Relaxed surfaces of Hg3PbSn2Rb6 (Cmcm)

Miller indices refer to the conventional cell with roughly a = 15.9 Å, b = 9.2 Å, c = 12.9 Å. A slab's termination, or an adsorbate's site, needn't be the most stable one. Unless it was free, the lattice is the bulk crystal's, which may come from another functional.

A (001) slab (6 Hg, 2 Pb, 12 Rb and 4 Sn atoms), relaxed in r2SCAN+rVV10:
24
Lattice="9.177 0 0 4.5888 7.9474 0 0 0 26.3864" pbc="T T F"
Rb 7.644 2.656 7.859
Rb 3.067 5.298 7.863
Rb 7.644 7.94 7.863
Hg 9.149 0.048 9.989
Sn 1.531 2.649 10.007
Hg 4.56 2.6 9.989
Pb 6.117 5.3 9.99
Hg 9.234 5.298 9.989
Sn 10.706 7.946 10.007
Rb 7.641 2.661 12.024
Rb 3.073 5.298 12.046
Rb 7.641 7.935 12.046
Rb 6.125 0.012 14.34
Rb 10.693 2.649 14.34
Rb 6.125 5.286 14.363
Sn 3.06 0.002 16.379
Hg 4.531 2.649 16.397
Pb 7.648 2.648 16.397
Hg 9.206 5.348 16.397
Sn 12.235 5.298 16.379
Hg 4.617 7.899 16.398
Rb 6.122 0.007 18.524
Rb 10.698 2.649 18.524
Rb 6.122 5.292 18.527
